Relaxed structures: P6422 TaSi2(0001) on I4/mcm Ta2B(001)

5 cells of TaSi2(0001) on 3 of Ta2B(001), with [1-100] along [1-10]; the film is strained by +2.7% and −1.2% in the plane and −0.1% along its normal. The learned potential PET-MAD placed the film on the substrate, for up to three pairs of terminations. DFT then relaxed up to 6 Å on each side of the interface, with the rest of the substrate held and the rest of the film rigid, and the same atoms of each slab alone.

The interface (30 B, 60 Si and 90 Ta atoms), relaxed in r2SCAN+rVV10:
180
Lattice="5.7682 5.7682 0 -11.5364 5.7682 0 0 0 38.4" pbc="T T F"
B -2.882 2.882 7.406
B -8.65 8.65 7.406
B -2.882 8.65 7.406
Ta -0.961 1.903 8.04
Ta -4.803 3.869 8.042
Ta 0.965 3.869 8.042
Ta -7.664 4.804 8.038
Ta -1.896 4.804 8.038
Ta 3.872 4.804 8.038
Ta -9.633 6.731 8.042
Ta -3.864 6.731 8.042
Ta 1.904 6.731 8.042
Ta -6.73 7.671 8.04
Ta -0.961 7.671 8.04
Ta -4.803 9.637 8.042
B -2.88 2.885 9.188
B -8.648 8.653 9.188
B -2.88 8.653 9.188
B -11.534 5.767 9.296
B -5.766 5.767 9.296
B 0.002 5.767 9.296
Ta -1.915 0.982 10.456
Ta 0.985 1.918 10.457
Ta -6.751 3.852 10.457
Ta -0.983 3.852 10.457
Ta -3.851 4.785 10.457
Ta 1.918 4.785 10.457
Ta -7.684 6.75 10.456
Ta -1.915 6.751 10.456
Ta -4.783 7.686 10.457
Ta 0.986 7.686 10.457
Ta -6.751 9.621 10.457
Ta -3.851 10.553 10.457
B -11.535 5.767 11.643
B -5.766 5.767 11.643
B 0.002 5.767 11.643
B -2.883 2.883 11.753
B -8.651 8.651 11.753
B -2.883 8.651 11.753
Ta -0.962 1.922 12.898
Ta -4.806 3.846 12.898
Ta 0.962 3.846 12.898
Ta -7.69 4.806 12.898
Ta -1.922 4.806 12.898
Ta 3.846 4.806 12.898
Ta -9.615 6.731 12.898
Ta -3.846 6.731 12.898
Ta 1.922 6.731 12.898
Ta -6.73 7.69 12.898
Ta -0.962 7.69 12.898
Ta -4.806 9.615 12.898
B -2.87 2.884 13.998
B 2.884 2.886 14.037
B -2.895 8.652 13.984
B 0.003 0.003 14.212
B -5.766 5.742 14.265
B -0.006 5.788 14.264
Ta -1.939 1.001 15.337
Ta 0.971 1.936 15.309
Ta -6.776 3.793 15.315
Ta -0.985 3.83 15.33
Ta -3.799 4.762 15.318
Ta 1.936 4.822 15.314
Ta -7.71 6.718 15.305
Ta -1.974 6.774 15.313
Ta -4.795 7.715 15.293
Ta 1.019 7.734 15.339
Ta -6.738 9.612 15.313
Ta -3.822 10.535 15.327
B -5.79 5.721 16.344
B 0.001 5.802 16.382
B -11.519 5.773 16.479
B -8.648 8.655 16.47
B -2.821 2.899 16.748
B -2.93 8.65 16.719
Ta -4.845 3.861 17.721
Ta -3.975 6.693 17.671
Ta -0.787 1.922 17.767
Ta 1.011 4.016 17.817
Ta -7.618 4.74 17.842
Ta 3.884 4.829 17.795
Ta -1.88 4.887 17.758
Ta -9.596 6.704 17.771
Ta -6.75 7.53 17.804
Ta -0.984 7.588 17.756
Ta -4.929 9.623 17.779
Ta 1.915 6.782 17.855
B -8.633 8.653 18.132
B -2.988 8.612 18.542
B -2.754 2.92 18.62
Si -4.379 2.492 20.021
Si -2.939 7.09 20.038
Si -5.658 8.009 20.042
Si -1.118 9.04 19.986
Si 0.905 0.983 20.125
Si 0.18 3.47 20.135
Ta -5.017 5.334 20.141
Si 2.149 5.397 20.078
Si -7.666 6.119 20.076
Si -6.445 10.568 20.076
Si -2.433 4.333 20.223
Ta -0.415 6.185 20.189
Ta -8.549 8.636 20.24
Ta -1.757 1.583 20.316
Ta -3.786 9.955 20.286
Ta -5.633 2.866 22.322
Si -3.682 4.863 22.335
Ta 3.578 5.146 22.341
Si -6.427 5.539 22.303
Si 0.932 5.952 22.335
Ta -9.078 6.344 22.346
Si -1.806 6.641 22.325
Ta -4.432 7.514 22.314
Si -7.061 8.306 22.326
Si -0.225 1.365 22.383
Si -3.038 2.014 22.396
Si 1.564 3.176 22.355
Ta -1.05 3.971 22.382
Si -2.459 9.472 22.354
Si -5.285 10.128 22.365
Si -0.565 2.632 24.547
Ta -3.342 3.451 24.509
Si -6.066 4.249 24.508
Ta 1.287 4.598 24.523
Si -8.65 4.964 24.526
Si -1.472 5.399 24.531
Ta -11.395 5.739 24.533
Si -4.032 6.12 24.52
Si 3.163 6.524 24.533
Ta -6.776 6.894 24.511
Si 0.573 7.255 24.516
Si -9.54 7.7 24.525
Ta -2.153 8.053 24.501
Si -4.915 8.845 24.518
Si -7.485 9.553 24.518
Ta -1.593 1.709 26.732
Si -4.251 2.422 26.711
Si 0.364 3.576 26.711
Si -2.394 4.461 26.71
Ta -5.054 5.17 26.732
Si 2.22 5.614 26.71
Si -7.712 5.883 26.711
Ta -0.439 6.323 26.732
Si -10.47 6.768 26.71
Si -3.097 7.037 26.711
Si -5.855 7.922 26.71
Ta -8.515 8.631 26.732
Si -1.241 9.075 26.71
Ta -3.9 9.784 26.732
Si -6.558 10.497 26.711
Si -0.204 1.366 28.877
Si -2.979 2.054 28.878
Ta -5.632 2.862 28.868
Si 1.635 3.207 28.878
Ta -1.017 4.016 28.868
Si -3.665 4.827 28.877
Ta 3.597 5.169 28.868
Si -6.44 5.515 28.878
Si 0.949 5.98 28.877
Ta -9.093 6.323 28.868
Si -1.826 6.668 28.878
Ta -4.478 7.477 28.868
Si -7.126 8.288 28.877
Si -2.511 9.441 28.877
Si -5.287 10.129 28.878
Ta -3.323 3.438 30.959
Ta 1.292 4.592 30.959
Ta -11.398 5.745 30.959
Ta -6.784 6.899 30.959
Ta -2.169 8.052 30.959
Si -0.629 2.61 31.065
Si -6.008 4.274 31.07
Si -8.705 4.917 31.065
Si -1.394 5.427 31.07
Si -4.09 6.071 31.065
Si 3.221 6.581 31.07
Si 0.524 7.224 31.065
Si -9.469 7.735 31.07
Si -4.855 8.888 31.07
Si -7.551 9.532 31.065

The strained slab of P6422 TaSi2(0001) alone (60 Si and 30 Ta atoms), relaxed in r2SCAN+rVV10:
90
Lattice="5.7682 5.7682 0 -11.5364 5.7682 0 0 0 24" pbc="T T F"
Si -4.245 2.559 6.452
Si 0.37 3.712 6.452
Si -2.398 4.293 6.453
Si 2.217 5.447 6.453
Si -7.706 6.02 6.452
Si -10.473 6.601 6.453
Si -3.091 7.174 6.452
Si -5.859 7.754 6.453
Si -1.244 8.908 6.453
Si -6.552 10.635 6.452
Ta -1.59 1.696 6.636
Ta -5.051 5.157 6.636
Ta -0.437 6.311 6.636
Ta -8.512 8.618 6.636
Ta -3.898 9.771 6.636
Si -0.186 1.373 8.698
Si -2.995 2.019 8.697
Ta -5.628 2.85 8.735
Si 1.62 3.173 8.697
Ta -1.013 4.003 8.735
Si -3.647 4.834 8.698
Ta 3.601 5.157 8.735
Si -6.456 5.48 8.697
Si 0.968 5.988 8.698
Ta -9.089 6.311 8.735
Si -1.841 6.634 8.697
Ta -4.474 7.464 8.735
Si -7.107 8.295 8.698
Si -2.493 9.449 8.698
Si -5.302 10.095 8.697
Si -0.57 2.622 10.9
Ta -3.321 3.426 10.889
Si -6.071 4.23 10.9
Ta 1.294 4.58 10.889
Si -8.646 4.93 10.9
Si -1.457 5.384 10.9
Ta -11.396 5.734 10.889
Si -4.031 6.083 10.9
Si 3.158 6.538 10.9
Ta -6.782 6.887 10.889
Si 0.583 7.237 10.9
Si -9.532 7.691 10.9
Ta -2.167 8.041 10.889
Si -4.918 8.845 10.9
Si -7.492 9.544 10.9
Ta -1.591 1.695 13.108
Si -4.248 2.408 13.087
Si 0.366 3.562 13.087
Si -2.392 4.447 13.086
Ta -5.052 5.156 13.108
Si 2.223 5.6 13.086
Si -7.71 5.869 13.087
Ta -0.437 6.309 13.108
Si -10.467 6.754 13.086
Si -3.095 7.023 13.087
Si -5.853 7.908 13.086
Ta -8.512 8.617 13.108
Si -1.238 9.061 13.086
Ta -3.898 9.771 13.108
Si -6.556 10.483 13.087
Ta -5.629 2.848 15.243
Ta -1.015 4.002 15.243
Ta 3.6 5.155 15.243
Ta -9.09 6.309 15.243
Ta -4.476 7.463 15.243
Si -0.202 1.352 15.253
Si -2.977 2.04 15.254
Si 1.638 3.193 15.254
Si -3.663 4.813 15.253
Si -6.438 5.501 15.254
Si 0.952 5.966 15.253
Si -1.823 6.654 15.254
Si -7.124 8.274 15.253
Si -2.509 9.427 15.253
Si -5.284 10.115 15.254
Ta -3.32 3.424 17.335
Ta 1.294 4.578 17.335
Ta -11.396 5.731 17.335
Ta -6.781 6.885 17.335
Ta -2.167 8.039 17.335
Si -0.627 2.596 17.441
Si -6.006 4.26 17.445
Si -8.702 4.903 17.441
Si -1.391 5.413 17.445
Si -4.088 6.057 17.441
Si 3.223 6.567 17.445
Si 0.527 7.21 17.441
Si -9.467 7.721 17.445
Si -4.852 8.874 17.445
Si -7.549 9.518 17.441

The interface (30 B, 60 Si and 90 Ta atoms), relaxed in r2SCAN+rVV10:
180
Lattice="5.7682 5.7682 0 -11.5364 5.7682 0 0 0 38.4" pbc="T T F"
B -2.88 2.881 7.448
B -8.648 8.65 7.448
B -2.88 8.65 7.448
B 0.002 0.001 7.451
B -5.766 5.77 7.451
B 0.002 5.77 7.451
Ta -0.976 1.908 8.085
Ta -4.784 3.866 8.082
Ta 0.984 3.866 8.082
Ta -7.67 4.789 8.082
Ta -1.902 4.789 8.082
Ta 3.866 4.789 8.082
Ta -9.629 6.747 8.086
Ta -3.86 6.747 8.086
Ta 1.908 6.747 8.086
Ta -6.745 7.676 8.085
Ta -0.976 7.676 8.085
Ta -4.784 9.634 8.082
B -2.881 2.885 9.279
B -11.535 5.767 9.28
B -5.766 5.767 9.28
B 0.002 5.767 9.28
B -8.649 8.653 9.279
B -2.881 8.653 9.279
Ta -1.913 0.969 10.524
Ta 0.97 1.915 10.525
Ta -6.738 3.854 10.525
Ta -0.97 3.854 10.525
Ta -3.853 4.799 10.524
Ta 1.915 4.799 10.524
Ta -7.681 6.737 10.524
Ta -1.913 6.737 10.524
Ta -4.798 7.684 10.525
Ta 0.97 7.684 10.525
Ta -6.738 9.623 10.525
Ta -3.853 10.568 10.524
B -2.883 2.883 11.775
B -11.535 5.767 11.776
B -5.766 5.767 11.776
B 0.002 5.767 11.776
B -8.651 8.651 11.775
B -2.883 8.651 11.775
Ta -0.963 1.924 12.946
Ta -4.816 3.848 12.934
Ta -7.696 4.825 12.928
Ta -1.919 4.816 12.948
Ta -3.828 6.732 12.934
Ta -6.727 7.699 12.943
Ta -0.949 7.692 12.95
Ta -4.811 9.606 12.928
Ta 0.945 3.848 12.966
Ta 3.831 4.811 12.954
Ta -9.626 6.73 12.951
Ta 1.913 6.718 12.957
B -2.894 2.884 14.098
B 2.869 2.876 14.147
B 5.746 5.766 14.13
B -5.75 5.791 14.16
B -2.867 8.674 14.181
B -0.003 5.761 14.277
Ta -6.709 3.877 15.303
Ta -9.637 4.828 15.341
Ta -4.802 7.727 15.307
Ta -1.943 0.973 15.392
Ta 0.937 1.907 15.387
Ta -1.015 3.815 15.391
Ta -3.835 4.807 15.377
Ta 1.939 4.781 15.386
Ta -7.704 6.742 15.352
Ta -1.942 6.74 15.357
Ta 0.978 7.717 15.386
Ta -6.749 9.617 15.396
B -0.022 5.746 16.493
B -5.768 5.861 16.519
B -2.847 8.674 16.461
B -8.666 8.616 16.626
B -5.782 11.506 16.672
B -2.935 2.937 16.788
Ta 0.898 3.631 17.747
Ta -6.703 7.807 17.729
Ta -0.877 7.803 17.726
Ta -7.597 4.715 17.751
Ta -9.542 6.644 17.809
Ta -3.886 6.878 17.771
Ta -4.596 9.645 17.819
Ta -1.144 1.782 17.854
Ta -4.785 4.176 17.882
Ta 3.741 4.794 17.868
Ta -1.793 4.873 17.86
Ta 1.695 6.666 17.851
Si -6.22 3.85 19.997
Si -8.981 4.74 19.999
Si 3.295 6.404 20.001
Si 0.329 7.059 20.042
Si -5.044 8.389 19.999
Si -7.607 9.189 20.027
Si 1.861 1.912 20.108
Si -0.627 2.724 20.091
Si -4.179 5.696 20.09
Ta -2.357 7.755 20.137
Ta -5.737 11.308 20.094
Ta -3.328 3.159 20.159
Ta -6.942 6.506 20.152
Ta 1.274 4.581 20.258
Si -1.419 5.17 20.342
Si -2.004 2.896 22.299
Si -4.833 3.522 22.266
Si 2.642 4.035 22.31
Ta -7.488 4.36 22.264
Si -10.14 5.186 22.252
Si 4.455 5.867 22.259
Si -5.491 6.307 22.273
Ta 1.781 6.69 22.279
Si -8.313 7.01 22.271
Si -0.914 7.506 22.301
Si -3.695 8.138 22.272
Ta -6.297 8.96 22.287
Ta 0.616 2.091 22.353
Si -0.176 4.697 22.387
Ta -2.887 5.5 22.372
Ta -4.018 9.558 24.449
Ta -1.685 1.468 24.46
Si -4.459 2.279 24.465
Si 0.156 3.435 24.516
Si -2.398 4.127 24.497
Ta -5.161 4.935 24.464
Si 2.215 5.306 24.473
Si -7.918 5.735 24.461
Ta -0.558 6.114 24.486
Si -10.469 6.434 24.483
Si -3.315 6.906 24.493
Si -5.871 7.593 24.472
Ta -8.617 8.399 24.461
Si -1.264 8.773 24.469
Si -6.755 10.355 24.469
Si -0.771 2.5 26.662
Ta -3.431 3.209 26.684
Si -6.088 3.922 26.663
Ta 1.184 4.363 26.684
Si -8.846 4.807 26.662
Si -1.474 5.075 26.663
Si -4.232 5.96 26.662
Si 3.141 6.229 26.663
Ta -6.891 6.67 26.684
Si 0.383 7.114 26.662
Si -9.549 7.383 26.663
Ta -2.277 7.823 26.684
Si -4.935 8.537 26.663
Si -7.693 9.421 26.662
Ta -5.738 11.284 26.684
Ta 0.606 2.055 28.819
Si -2.042 2.866 28.828
Si -4.817 3.554 28.83
Si 2.573 4.019 28.828
Ta -7.469 4.362 28.819
Si -0.202 4.707 28.83
Si -10.117 5.173 28.828
Ta -2.855 5.516 28.819
Si 4.412 5.861 28.83
Si -5.503 6.327 28.828
Ta 1.76 6.669 28.819
Si -8.278 7.015 28.83
Si -0.888 7.48 28.828
Si -3.663 8.168 28.83
Ta -6.316 8.976 28.819
Ta -1.699 1.477 30.911
Ta -5.16 4.938 30.911
Ta -0.546 6.091 30.911
Ta -8.621 8.399 30.911
Ta -4.007 9.552 30.911
Si -4.385 2.313 31.021
Si 0.23 3.466 31.021
Si -2.467 4.11 31.017
Si 2.148 5.263 31.017
Si -7.846 5.774 31.021
Si -10.542 6.417 31.017
Si -3.231 6.927 31.021
Si -5.928 7.571 31.017
Si -1.313 8.724 31.017
Si -6.692 10.388 31.021

The interface (30 B, 60 Si and 90 Ta atoms), relaxed in r2SCAN+rVV10:
180
Lattice="5.7682 5.7682 0 -11.5364 5.7682 0 0 0 38.4" pbc="T T F"
Ta 0.962 1.921 7.692
Ta -6.727 3.846 7.696
Ta -0.959 3.846 7.696
Ta -9.613 4.812 7.693
Ta -3.845 4.812 7.693
Ta 1.923 4.812 7.693
Ta -7.689 6.726 7.693
Ta -1.921 6.726 7.693
Ta 3.847 6.726 7.693
Ta -4.806 7.689 7.692
Ta 0.962 7.689 7.692
Ta -6.727 9.614 7.696
B -2.883 2.882 8.83
B -11.533 5.767 8.833
B -5.765 5.767 8.833
B 0.003 5.767 8.833
B -8.651 8.65 8.83
B -2.883 8.65 8.83
Ta -0.982 1.903 10.068
Ta -4.785 3.865 10.067
Ta 0.983 3.865 10.067
Ta -7.67 4.787 10.068
Ta -1.902 4.787 10.068
Ta 3.867 4.787 10.068
Ta -9.634 6.75 10.068
Ta -3.865 6.75 10.068
Ta 1.903 6.75 10.068
Ta -6.75 7.672 10.068
Ta -0.982 7.672 10.068
Ta -4.785 9.633 10.067
B -2.883 2.883 11.303
B -5.767 5.767 11.301
B 0.001 5.767 11.301
B -8.651 8.651 11.303
B -2.883 8.651 11.303
B -5.767 11.535 11.301
Ta -1.922 0.962 12.506
Ta 0.962 1.922 12.506
Ta -6.73 3.846 12.506
Ta -0.962 3.846 12.506
Ta -3.846 4.806 12.506
Ta 1.922 4.806 12.506
Ta -7.69 6.731 12.506
Ta -1.922 6.731 12.506
Ta -4.806 7.69 12.506
Ta 0.962 7.69 12.506
Ta -6.731 9.615 12.506
Ta -3.846 10.574 12.506
B 0.001 0.003 13.656
B -2.866 2.876 13.684
B -0.003 5.764 13.689
B -2.895 8.66 13.668
B -5.765 5.769 13.772
B 2.871 2.881 13.868
Ta -4.772 3.847 14.915
Ta -7.704 4.796 14.925
Ta 3.877 4.825 14.925
Ta 1.921 6.734 14.917
Ta -6.724 7.673 14.95
Ta -0.987 7.68 14.916
Ta -0.965 1.906 14.975
Ta 0.936 3.866 14.951
Ta -1.898 4.783 14.956
Ta -9.661 6.704 14.967
Ta -3.848 6.764 14.953
Ta -4.805 9.63 14.961
B 2.864 2.869 15.931
B -5.774 5.774 16.035
B 0.027 5.763 16.232
B -2.865 2.889 16.259
B -2.903 8.658 16.27
B -5.779 11.524 16.332
Ta -6.829 9.611 17.243
Ta -6.721 3.882 17.305
Ta -3.875 4.839 17.278
Ta -1.896 6.724 17.304
Ta 0.923 7.738 17.267
Ta -1.91 1.017 17.442
Ta 1.063 1.869 17.368
Ta 1.926 4.734 17.398
Ta -0.983 3.894 17.532
Ta -7.645 6.788 17.457
Ta -4.809 7.635 17.522
Ta -3.908 10.492 17.502
B -3.025 2.883 18.131
B 0.127 5.868 18.145
B -2.771 8.653 18.14
B 5.681 5.697 18.256
B -5.782 5.598 18.472
B 2.912 2.964 18.635
Si -4.879 3.799 19.47
Si -0.995 7.858 19.507
Ta -7.648 4.793 19.844
Ta 1.745 6.911 19.815
Si -2.053 3.123 19.874
Si -0.375 5.096 19.911
Si -10.24 5.652 19.91
Ta -3.036 5.96 19.874
Si -3.883 8.672 19.867
Ta -6.417 9.383 19.927
Ta 0.504 2.486 19.981
Si 2.552 4.439 19.993
Si 4.338 6.206 19.967
Si -5.697 6.835 19.979
Si -8.448 7.293 19.993
Ta -3.561 3.604 21.931
Si -6.209 4.397 21.994
Si -1.61 5.589 22.026
Si -4.383 6.215 22.047
Si 0.256 7.371 21.967
Ta -2.411 8.205 21.964
Ta -0.065 0.145 22.121
Si 1.872 2.122 22.136
Si -0.899 2.759 22.107
Si 3.76 3.906 22.13
Ta 1.046 4.717 22.091
Si -8.949 5.07 22.096
Si 2.999 6.726 22.091
Ta -7.015 7.072 22.145
Si -5.061 9.06 22.106
Si -3.136 2.256 24.219
Ta -5.858 3.009 24.2
Ta -1.254 4.185 24.227
Si -3.991 4.942 24.213
Ta 3.362 5.335 24.244
Si -6.544 5.642 24.242
Si 0.602 6.143 24.224
Si -1.959 6.852 24.218
Ta -4.704 7.619 24.231
Si -2.826 9.547 24.224
Si -0.559 1.511 24.273
Si 1.515 3.381 24.267
Ta -9.316 6.464 24.252
Si -7.48 8.433 24.28
Si -5.395 10.29 24.277
Ta 0.484 2.437 26.448
Si -2.174 3.15 26.426
Si -4.932 4.035 26.426
Si 2.44 4.304 26.426
Ta -7.592 4.744 26.448
Si -0.318 5.189 26.426
Si -10.25 5.457 26.426
Ta -2.977 5.898 26.448
Si 4.297 6.342 26.426
Si -5.635 6.611 26.426
Ta 1.638 7.052 26.448
Si -8.393 7.496 26.426
Si -1.02 7.765 26.426
Si -3.778 8.65 26.426
Ta -6.438 9.359 26.448
Ta -0.094 0.129 28.583
Si 1.873 2.094 28.592
Si -0.902 2.782 28.593
Ta -3.555 3.59 28.583
Si 3.712 3.936 28.593
Si -6.203 4.401 28.592
Ta 1.06 4.744 28.583
Si -8.978 5.089 28.593
Si -1.588 5.555 28.592
Si -4.363 6.243 28.593
Si 3.026 6.709 28.592
Ta -7.016 7.051 28.583
Si 0.251 7.396 28.593
Ta -2.401 8.205 28.583
Si -5.049 9.016 28.592
Ta -5.861 3.012 30.674
Ta -1.246 4.166 30.674
Ta 3.369 5.32 30.674
Ta -9.322 6.473 30.674
Ta -4.707 7.627 30.674
Si -0.471 1.541 30.785
Si -3.167 2.184 30.78
Si 1.448 3.338 30.78
Si -3.932 5.002 30.785
Si -6.628 5.645 30.78
Si 0.683 6.156 30.785
Si -2.013 6.799 30.78
Si -7.393 8.463 30.785
Si -2.778 9.616 30.785
Si -5.474 10.26 30.78
